Relaxed point defects in YIn2B3O9 (P-3c1)

Each is one defect in a periodic cell, named by the atoms that it adds and removes. Nearby atoms may have rearranged, and its site needn't be the most stable one. Unless it was free, the lattice is the bulk crystal's, which may come from another functional.

One O vacancy (B24In16O71Y8), relaxed in r2SCAN:
119
Lattice="-9.7638 0 0 4.8819 -8.4557 0 -14.6456 8.4557 15.9116" pbc="T T T"
Y -0.011 -8.449 0.008
Y -7.294 -4.169 0.029
O -3.814 -6.976 1.4
B -2.437 -7.01 1.418
O 1.076 -7.002 1.398
B 2.45 -7.035 1.432
O -6.595 -5.86 1.404
O -1.712 -5.843 1.388
O -4.274 -3.986 1.38
O 0.657 -4.028 1.403
O -1.367 -2.766 1.41
B 0.012 -2.814 1.424
O -9.026 -1.647 1.367
O -4.147 -1.615 1.418
O -6.679 0.23 1.407
O -1.766 0.215 1.421
B -4.913 -2.76 1.46
O -6.284 -2.69 1.465
In -4.871 -5.595 2.679
In 0.013 -5.636 2.695
In -2.415 -1.403 2.703
In -7.417 -1.279 2.804
O -7.987 -5.424 3.976
O -3.123 -5.424 3.954
B -7.305 -4.222 3.981
O -5.928 -4.227 3.984
B -2.424 -4.236 3.974
O -1.047 -4.231 3.971
O -8.004 -3.034 4.001
O -3.105 -3.034 3.979
O -10.312 -1.186 3.968
O -5.553 -1.19 3.996
B -9.652 -0.001 3.978
B -4.86 -0.001 3.978
O -3.474 -0.001 3.978
O -10.312 1.183 3.988
O -5.553 1.188 3.96
In -7.417 1.277 5.151
In -9.753 -2.863 5.276
In -4.869 -2.822 5.26
In -12.178 1.4 5.252
B -12.195 -1.423 6.523
B -7.319 -1.448 6.537
O -11.53 -0.217 6.534
O -6.679 -0.232 6.549
O -13.91 1.612 6.538
O -6.284 2.688 6.491
B -14.677 2.758 6.496
O -11.13 2.763 6.545
B -9.752 2.812 6.531
O -9.156 -4.472 6.576
O -4.225 -4.43 6.552
O -11.477 -2.598 6.551
O -6.594 -2.615 6.567
O -8.695 -1.482 6.556
O -3.805 -1.456 6.557
O -9.026 1.645 6.588
Y -4.893 -0.009 7.947
Y -7.294 4.166 7.926
Y -9.755 -0.012 7.961
Y -12.22 4.194 7.959
O -13.26 -2.809 9.331
O -8.384 -2.784 9.349
O -12.853 0.175 9.34
O -15.709 1.457 9.346
O -10.419 4.407 9.345
B -9.76 -2.828 9.383
B -4.872 -2.841 9.369
O -10.484 -1.659 9.355
O -5.593 -1.666 9.353
O -7.959 0.181 9.351
B -12.206 1.388 9.383
O -10.831 1.439 9.351
B -7.32 1.4 9.385
O -12.934 2.556 9.359
O -8.053 2.563 9.358
O -15.29 4.414 9.352
In -12.208 -1.425 10.645
In -7.315 -1.419 10.656
In -14.645 2.814 10.662
In -9.767 2.812 10.656
O -13.953 -1.195 11.931
O -9.074 -1.194 11.932
O -16.02 -0.001 11.933
B -14.641 -0.001 11.933
O -11.146 -0.001 11.933
B -9.767 -0.001 11.933
O -13.953 1.193 11.936
O -9.074 1.192 11.935
O -16.398 3.034 11.931
O -11.517 3.034 11.935
O -18.466 4.225 11.932
B -17.088 4.226 11.931
O -13.584 4.228 11.935
B -12.206 4.227 11.936
O -16.399 5.419 11.932
O -11.516 5.42 11.935
In -17.079 1.417 13.211
In -12.208 1.423 13.222
In -19.526 5.639 13.205
In -14.649 5.641 13.211
O -17.723 -0.183 14.516
O -12.853 -0.177 14.527
O -15.356 1.663 14.514
O -10.484 1.656 14.512
B -19.524 2.826 14.483
O -18.147 2.781 14.518
B -14.636 2.839 14.498
O -13.26 2.807 14.536
O -20.172 4.04 14.515
O -15.301 4.046 14.522
O -17.816 5.897 14.507
O -12.935 5.89 14.509
O -20.591 6.997 14.521
O -15.712 7.014 14.516
B -21.966 7.054 14.482
B -17.088 7.065 14.484
Y -19.519 0.009 15.906
Y -17.102 4.259 15.908
